Relaxed surfaces of KPb7Mo8O32 (P-4)

Miller indices refer to the conventional cell with roughly a = 5.4 Å, c = 24.1 Å. A slab's termination, or an adsorbate's site, needn't be the most stable one. Unless it was free, the lattice is the bulk crystal's, which may come from another functional.

A (001) slab (1 K, 8 Mo, 32 O and 7 Pb atoms), relaxed in r2SCAN with the first 32 atoms held:
48
Lattice="5.4445 0 0 0 5.4445 0 0 0 38.5796" pbc="T T F"
Mo 2.722 0 11.791
Pb 0 2.722 11.78
O 1.953 1.279 12.758
O 3.492 4.166 12.758
O 4.656 1.248 13.773
O 0.789 4.196 13.773
Mo 0 0 14.765
Pb 2.722 2.722 14.827
O 1.256 0.809 15.728
O 4.189 4.635 15.728
O 4.149 1.917 16.678
O 1.295 3.528 16.678
Mo 0 2.722 17.634
Pb 2.722 0 17.925
O 0.755 1.487 18.623
O 4.69 3.957 18.623
O 3.394 1.432 19.788
O 2.05 4.012 19.788
K 0 0 20.8
Mo 2.722 2.722 20.8
O 1.432 2.05 21.812
O 4.012 3.394 21.812
O 3.957 0.755 22.976
O 1.487 4.69 22.976
Pb 0 2.722 23.675
Mo 2.722 0 23.966
O 1.917 1.295 24.921
O 3.528 4.149 24.921
O 4.635 1.256 25.872
O 0.809 4.189 25.872
Mo 0 0 26.834
Pb 2.722 2.722 26.772
O 3.52 1.552 7.922
O 1.925 3.892 7.922
Pb 0 0 8.914
Mo 2.722 2.722 8.924
O 1.41 1.859 9.849
O 4.035 3.586 9.849
O 4.002 0.78 10.811
O 1.443 4.664 10.811
O 1.265 0.817 27.813
O 4.18 4.628 27.813
O 4.131 1.84 28.721
O 1.314 3.605 28.721
Mo 0 2.722 29.635
Pb 2.722 0 29.671
O 0.801 1.566 30.649
O 4.643 3.878 30.649

A (001) slab (1 K, 8 Mo, 32 O and 7 Pb atoms), relaxed in r2SCAN with the first 24 atoms held:
48
Lattice="5.4445 0 0 0 5.4445 0 0 0 38.5796" pbc="T T F"
O 3.52 1.552 6.672
O 1.925 3.892 6.672
Pb 0 0 7.664
Mo 2.722 2.722 7.674
O 1.41 1.859 8.599
O 4.035 3.586 8.599
O 4.002 0.78 9.561
O 1.443 4.664 9.561
Mo 2.722 0 10.541
Pb 0 2.722 10.53
O 1.953 1.279 11.508
O 3.492 4.166 11.508
O 4.656 1.248 12.523
O 0.789 4.196 12.523
Mo 0 0 13.515
Pb 2.722 2.722 13.577
O 1.256 0.809 14.478
O 4.189 4.635 14.478
O 4.149 1.917 15.428
O 1.295 3.528 15.428
Mo 0 2.722 16.384
Pb 2.722 0 16.675
O 0.755 1.487 17.373
O 4.69 3.957 17.373
O 3.39 1.427 18.545
O 2.055 4.018 18.545
K 0 0 19.562
Mo 2.722 2.722 19.551
O 1.429 2.064 20.569
O 4.015 3.38 20.569
O 3.974 0.727 21.773
O 1.471 4.718 21.773
Pb 0 2.722 22.416
Mo 2.722 0 22.764
O 1.953 1.314 23.719
O 3.491 4.13 23.719
O 4.658 1.206 24.725
O 0.786 4.238 24.725
Pb 2.722 2.722 25.577
Mo 0 0 25.732
O 1.291 0.853 26.668
O 4.154 4.591 26.668
O 4.152 1.804 27.517
O 1.292 3.64 27.517
Mo 0 2.722 28.435
Pb 2.722 0 28.499
O 0.82 1.592 29.459
O 4.624 3.852 29.459

A (001) slab with F added as an adsorbate (1 F, 2 K, 16 Mo, 64 O and 14 Pb atoms), relaxed in r2SCAN with the first 48 atoms held:
97
Lattice="5.4445 5.4445 0 -5.4445 5.4445 0 0 0 38.5796" pbc="T T F"
O -3.52 3.892 6.672
O 1.925 3.892 6.672
O -1.925 6.997 6.672
O 3.52 6.997 6.672
Pb 0 0 7.664
Mo -2.722 2.722 7.674
Mo 2.722 2.722 7.674
Pb 0 5.444 7.664
O 1.41 1.859 8.599
O -1.41 3.586 8.599
O 1.41 7.303 8.599
O -1.41 9.03 8.599
O -4.002 4.664 9.561
O 1.443 4.664 9.561
O -1.443 6.225 9.561
O 4.002 6.225 9.561
Pb 0 2.722 10.53
Mo -2.722 5.444 10.541
Mo 2.722 5.444 10.541
Pb 0 8.167 10.53
O -1.953 4.166 11.508
O 3.492 4.166 11.508
O -3.492 6.723 11.508
O 1.953 6.723 11.508
O -0.789 1.248 12.523
O 0.789 4.196 12.523
O -0.789 6.693 12.523
O 0.789 9.641 12.523
Mo 0 0 13.515
Mo 0 5.444 13.515
Pb -2.722 2.722 13.577
Pb 2.722 2.722 13.577
O -1.256 4.635 14.478
O 4.189 4.635 14.478
O -4.189 6.254 14.478
O 1.256 6.254 14.478
O -1.295 1.917 15.428
O 1.295 3.528 15.428
O -1.295 7.361 15.428
O 1.295 8.972 15.428
Mo 0 2.722 16.384
Mo 0 8.167 16.384
Pb -2.722 5.444 16.675
Pb 2.722 5.444 16.675
O 0.755 1.487 17.373
O -0.755 3.957 17.373
O 0.755 6.932 17.373
O -0.755 9.402 17.373
O -3.396 4.024 18.521
O -2.058 6.859 18.542
O 3.392 6.857 18.522
O 2.065 4.036 18.552
Mo -2.714 2.723 19.52
Mo -2.713 8.168 19.538
K -5.438 5.445 19.582
K 0.002 5.458 19.577
O -1.408 3.365 20.515
O 1.442 2.088 20.569
O 1.447 7.532 20.559
O -1.412 8.782 20.57
O -3.965 4.661 21.836
O 1.528 4.882 21.831
O 4.004 6.238 21.822
O -1.489 5.949 21.922
Pb 0.058 2.792 22.414
Pb -0.007 8.139 22.439
Mo 2.777 5.543 22.848
Mo -2.781 5.351 22.918
O 3.55 4.171 23.682
O -3.515 6.804 23.667
O -2.009 3.994 23.932
O 2.01 6.899 23.858
O 0.81 9.849 24.518
O 0.91 4.295 24.609
O -0.851 1.297 24.661
O -0.849 6.566 24.68
Pb -2.665 8.167 25.535
Mo 0.034 0.047 25.646
Pb -2.531 2.602 25.554
Mo 0.062 5.421 25.666
O 1.361 6.324 26.529
O -1.112 4.407 26.574
O 4.302 4.555 26.601
O -4.155 6.295 26.619
O 1.563 8.904 26.958
O -1.366 1.866 27.222
O -1.023 7.106 27.545
O 1.293 3.659 27.624
Mo 0.51 7.887 28.152
Mo -0.24 2.925 28.292
Pb 3.121 4.798 28.801
Pb -2.856 6.038 28.803
O -0.001 9.217 29.143
O 1.374 6.841 29.212
O 0.321 1.655 29.336
O -1.076 4.039 29.308
F -2.52 8.111 29.688

A (001) slab with F added as an adsorbate (1 F, 2 K, 16 Mo, 64 O and 14 Pb atoms), relaxed in r2SCAN with the first 48 atoms held:
97
Lattice="5.4445 5.4445 0 -5.4445 5.4445 0 0 0 38.5796" pbc="T T F"
O -3.52 3.892 6.672
O 1.925 3.892 6.672
O -1.925 6.997 6.672
O 3.52 6.997 6.672
Pb 0 0 7.664
Mo -2.722 2.722 7.674
Mo 2.722 2.722 7.674
Pb 0 5.444 7.664
O 1.41 1.859 8.599
O -1.41 3.586 8.599
O 1.41 7.303 8.599
O -1.41 9.03 8.599
O -4.002 4.664 9.561
O 1.443 4.664 9.561
O -1.443 6.225 9.561
O 4.002 6.225 9.561
Pb 0 2.722 10.53
Mo -2.722 5.444 10.541
Mo 2.722 5.444 10.541
Pb 0 8.167 10.53
O -1.953 4.166 11.508
O 3.492 4.166 11.508
O -3.492 6.723 11.508
O 1.953 6.723 11.508
O -0.789 1.248 12.523
O 0.789 4.196 12.523
O -0.789 6.693 12.523
O 0.789 9.641 12.523
Mo 0 0 13.515
Mo 0 5.444 13.515
Pb -2.722 2.722 13.577
Pb 2.722 2.722 13.577
O -1.256 4.635 14.478
O 4.189 4.635 14.478
O -4.189 6.254 14.478
O 1.256 6.254 14.478
O -1.295 1.917 15.428
O 1.295 3.528 15.428
O -1.295 7.361 15.428
O 1.295 8.972 15.428
Mo 0 2.722 16.384
Mo 0 8.167 16.384
Pb -2.722 5.444 16.675
Pb 2.722 5.444 16.675
O 0.755 1.487 17.373
O -0.755 3.957 17.373
O 0.755 6.932 17.373
O -0.755 9.402 17.373
O 2.042 4.032 18.525
O -2.061 6.865 18.525
O 3.399 6.861 18.54
O -3.37 4.038 18.554
Mo -2.713 2.719 19.537
Mo 2.707 2.723 19.525
K -0.024 5.445 19.587
K 0 10.878 19.578
O 1.415 2.075 20.539
O 1.428 7.529 20.545
O -1.439 8.798 20.544
O -1.432 3.335 20.597
O 1.438 4.644 21.775
O -3.963 4.932 21.892
O 3.926 5.956 21.887
O -1.49 6.243 21.893
Pb -0.046 2.645 22.445
Pb 0.027 8.211 22.424
Mo 2.646 5.287 22.858
Mo -2.698 5.526 22.926
O -1.913 4.123 23.702
O 1.947 6.7 23.702
O 3.46 3.906 23.799
O -3.41 6.843 24.032
O 0.854 4.297 24.455
O 0.832 9.726 24.536
O -0.778 6.721 24.679
O -0.759 1.138 24.779
Mo 0.022 5.364 25.571
Pb -2.465 8.082 25.589
Pb 2.691 8.09 25.566
Mo -0.036 10.716 25.704
O 3.853 4.531 26.432
O -1.202 4.462 26.483
O -4.284 6.078 26.747
O 1.211 6.095 26.675
O 1.385 3.282 26.932
O 0.716 8.888 27.006
O -1.489 7.194 27.325
O -1.25 1.617 27.727
Mo 0.29 2.466 28.206
Mo -0.027 8.068 28.417
Pb 2.688 5.42 28.49
Pb -2.474 5.383 28.569
O -0.217 3.836 29.116
O 1.428 7.448 29.171
O 1.246 1.537 29.32
O -0.629 9.406 29.311
F -0.989 6.684 29.675

A (001) slab (2 K, 16 Mo, 64 O and 14 Pb atoms), relaxed in r2SCAN with the first 48 atoms held:
96
Lattice="5.4445 5.4445 0 -5.4445 5.4445 0 0 0 38.5796" pbc="T T F"
O -3.52 3.892 6.672
O 1.925 3.892 6.672
O -1.925 6.997 6.672
O 3.52 6.997 6.672
Pb 0 0 7.664
Mo -2.722 2.722 7.674
Mo 2.722 2.722 7.674
Pb 0 5.444 7.664
O 1.41 1.859 8.599
O -1.41 3.586 8.599
O 1.41 7.303 8.599
O -1.41 9.03 8.599
O -4.002 4.664 9.561
O 1.443 4.664 9.561
O -1.443 6.225 9.561
O 4.002 6.225 9.561
Pb 0 2.722 10.53
Mo -2.722 5.444 10.541
Mo 2.722 5.444 10.541
Pb 0 8.167 10.53
O -1.953 4.166 11.508
O 3.492 4.166 11.508
O -3.492 6.723 11.508
O 1.953 6.723 11.508
O -0.789 1.248 12.523
O 0.789 4.196 12.523
O -0.789 6.693 12.523
O 0.789 9.641 12.523
Mo 0 0 13.515
Mo 0 5.444 13.515
Pb -2.722 2.722 13.577
Pb 2.722 2.722 13.577
O -1.256 4.635 14.478
O 4.189 4.635 14.478
O -4.189 6.254 14.478
O 1.256 6.254 14.478
O -1.295 1.917 15.428
O 1.295 3.528 15.428
O -1.295 7.361 15.428
O 1.295 8.972 15.428
Mo 0 2.722 16.384
Mo 0 8.167 16.384
Pb -2.722 5.444 16.675
Pb 2.722 5.444 16.675
O 0.755 1.487 17.373
O -0.755 3.957 17.373
O 0.755 6.932 17.373
O -0.755 9.402 17.373
O -3.393 4.017 18.546
O 2.054 4.02 18.545
O -2.058 6.87 18.549
O 3.388 6.874 18.55
Mo 2.718 2.723 19.551
K -0.003 5.444 19.565
K 5.442 5.445 19.561
Mo 2.718 8.168 19.554
O 1.424 2.069 20.569
O -1.435 3.385 20.572
O 1.425 7.507 20.57
O -1.432 8.821 20.57
O -3.987 4.706 21.775
O 1.479 4.736 21.783
O -1.487 6.154 21.786
O 3.979 6.183 21.775
Pb -0.003 2.729 22.414
Pb -0.007 8.159 22.412
Mo -2.738 5.425 22.773
Mo 2.729 5.464 22.772
O -1.962 4.108 23.731
O 3.493 4.149 23.725
O -3.502 6.739 23.728
O 1.951 6.779 23.73
O -0.807 1.22 24.71
O 0.771 4.249 24.743
O -0.781 6.638 24.748
O 0.799 9.672 24.707
Pb 2.716 2.723 25.573
Pb 2.715 8.167 25.574
Mo 5.44 5.444 25.698
Mo -0.005 5.441 25.764
O -1.33 4.585 26.67
O 4.178 4.598 26.661
O -4.193 6.295 26.665
O 1.313 6.305 26.672
O -1.36 1.839 27.511
O 1.223 3.679 27.518
O -1.245 7.217 27.539
O 1.338 9.056 27.494
Mo -0.078 2.775 28.432
Mo 0.068 8.123 28.434
Pb 2.733 5.441 28.495
Pb -2.746 5.457 28.494
O 0.732 1.652 29.462
O -0.908 3.909 29.454
O 0.911 6.997 29.454
O -0.729 9.255 29.464
